Relaxed structures: In0.375Al0.5Ga0.125As/Al0.0625Ga0.9375As0.1875P0.8125 on GaAs(001)

Each layer is strained to the substrate's lattice, and an alloy is one quasirandom cell.

Bulk In0.375Al0.5Ga0.125As, strained in its (001) plane (8 Al, 16 As, 2 Ga and 6 In atoms), relaxed in r2SCAN+rVV10:
32
Lattice="7.9917 0 0 0 7.9917 0 0 0 11.9703" pbc="T T T"
Al 4.035 0.002 0.701
In 7.943 0 0.696
Al 4.029 3.996 0.699
Al 7.952 3.994 0.695
As 1.994 3.996 2.01
As 2.1 7.99 2.122
As 5.988 4.001 2.198
As 5.879 7.99 2.308
In 2.03 2.034 3.686
Ga 5.956 2.031 3.691
In 2.032 5.956 3.692
Al 5.958 5.964 3.698
As 7.899 1.999 5.145
As 7.897 5.995 5.148
As 4.085 2.103 5.26
As 4.092 5.884 5.264
In 4.022 0.001 6.782
In 7.966 0.003 6.785
Al 4.024 3.993 6.783
In 7.966 3.995 6.786
As 2.105 4.001 8.299
As 5.884 3.996 8.336
As 2 -0.001 8.413
As 5.995 7.989 8.451
Ga 2.036 2.032 9.78
Al 5.968 2.029 9.77
Al 2.033 5.964 9.783
Al 5.966 5.96 9.776
As 7.98 2.105 11.137
As 7.981 5.883 11.137
As 4.022 2 11.246
As 4.016 5.993 11.247

A superlattice of the two layers (14 Al, 29 As, 25 Ga, 9 In and 19 P atoms), relaxed in r2SCAN:
96
Lattice="7.9917 0 0 0 7.9917 0 0 0 33.9135" pbc="T T T"
Al 4.053 0.003 0.706
Al 4.046 3.996 0.702
Al 7.932 3.994 0.704
In 7.923 0 0.754
As 1.994 3.998 1.994
As 2.112 7.99 2.123
As 5.984 4.006 2.218
As 5.862 7.99 2.348
In 2.033 2.04 3.682
Ga 5.951 2.038 3.708
In 2.037 5.951 3.689
Al 5.955 5.962 3.717
As 7.903 2.002 5.148
As 7.903 5.993 5.152
As 4.078 2.108 5.27
As 4.087 5.88 5.275
In 4.018 0.001 6.785
In 7.968 0.004 6.787
Al 4.021 3.993 6.792
In 7.968 3.996 6.793
As 2.105 4.002 8.303
As 5.882 3.996 8.339
As 2 7.991 8.418
As 5.992 7.99 8.453
Ga 2.038 2.033 9.781
Al 5.966 2.03 9.772
Al 2.035 5.963 9.784
Al 5.964 5.96 9.778
As 7.981 2.111 11.13
As 7.983 5.874 11.129
As 4.02 2.002 11.252
As 4.014 5.991 11.253
In 7.948 7.99 12.638
Al 4.029 0.002 12.674
Al 4.023 3.995 12.678
Al 7.957 3.993 12.665
As 1.989 3.996 14
As 2.084 7.99 14.086
As 5.992 3.998 14.162
As 5.899 7.989 14.25
Ga 5.979 2.019 15.64
Al 5.982 5.973 15.64
In 2.007 2.024 15.666
In 2.011 5.966 15.672
As 4.101 2.016 17.189
As 7.881 2 17.16
As 4.109 5.974 17.19
As 7.879 5.99 17.16
Ga 4.075 0 18.577
Ga 4.078 3.995 18.61
Ga 7.909 3.995 18.577
Al 7.913 7.99 18.562
As 1.994 0.002 19.897
As 1.991 3.994 19.915
P 5.999 0 19.96
P 6.002 3.996 19.991
Ga 1.997 1.996 21.325
Ga 5.997 1.987 21.287
Ga 1.997 5.996 21.323
Ga 5.996 6.004 21.288
P 4.008 1.991 22.616
P 7.981 1.989 22.62
P 4.007 6.001 22.616
P 7.981 6.002 22.62
Ga 4 0 23.945
Ga 7.988 0 23.947
Ga 4.043 3.996 23.913
Ga 7.946 3.996 23.916
P 1.997 0 25.266
P 5.995 0 25.258
As 2 3.996 25.272
P 5.993 3.996 25.265
Ga 1.997 1.95 26.628
Ga 5.994 1.992 26.575
Ga 1.997 6.041 26.628
Ga 5.994 5.999 26.575
P 4.015 1.98 27.909
P 7.972 1.988 27.921
P 4.015 6.011 27.909
P 7.972 6.004 27.921
Ga 4.048 0 29.247
Al 7.94 0 29.244
Ga 4.038 3.995 29.192
Ga 7.951 3.996 29.221
P 5.976 3.995 30.547
As 1.997 0 30.612
P 5.995 0 30.599
As 2.016 3.996 30.578
Ga 5.98 2.017 31.889
Ga 5.98 5.974 31.889
Ga 2.015 2.012 32.005
Ga 2.016 5.979 32.007
P 7.949 2.087 33.226
P 7.949 5.904 33.227
P 4.043 2.001 33.296
P 4.044 5.992 33.297
